Relaxed crystal structures

BaGaSiH (P-3m1), relaxed in r2SCAN:
{"group": "P-3m1", "cell": {"a": 4.278, "c": 10.541}, "sites": [["Ba", "1a", 0, 0, 0], ["Ba", "1b", 0, 0, 0.5], ["Ga", "2d", "2/3", "1/3", 0.2654], ["Si", "2d", "1/3", "2/3", 0.2175], ["H", "2d", "2/3", "1/3", 0.4262]]}

BaGaSiH (P63/mmc), relaxed in r2SCAN:
{"group": "P6_3/mmc", "cell": {"a": 4.255, "c": 21.214}, "sites": [["Ba", "2a", 0, 0, 0], ["Ba", "2b", 0, 0, 0.25], ["Ga", "4f", "1/3", "2/3", 0.117], ["Si", "4f", "2/3", "1/3", 0.1406], ["H", "4f", "1/3", "2/3", 0.0369]]}

BaAlSiH (P-3m1), relaxed in r2SCAN:
{"group": "P-3m1", "cell": {"a": 4.316, "c": 10.632}, "sites": [["Ba", "1a", 0, 0, 0], ["Ba", "1b", 0, 0, 0.5], ["Al", "2d", "2/3", "1/3", 0.2642], ["Si", "2d", "1/3", "2/3", 0.2181], ["H", "2d", "2/3", "1/3", 0.4244]]}

BaAlSiH (P-3m1), relaxed in r2SCAN:
{"group": "P-3m1", "cell": {"a": 4.319, "c": 21.208}, "sites": [["Ba", "1a", 0, 0, 0], ["Ba", "2c", 0, 0, 0.2501], ["Ba", "1b", 0, 0, 0.5], ["Al", "2d", "2/3", "1/3", 0.1325], ["Al", "2d", "2/3", "1/3", 0.3819], ["Si", "2d", "1/3", "2/3", 0.1096], ["Si", "2d", "1/3", "2/3", 0.359], ["H", "2d", "2/3", "1/3", 0.2126], ["H", "2d", "2/3", "1/3", 0.4623]]}
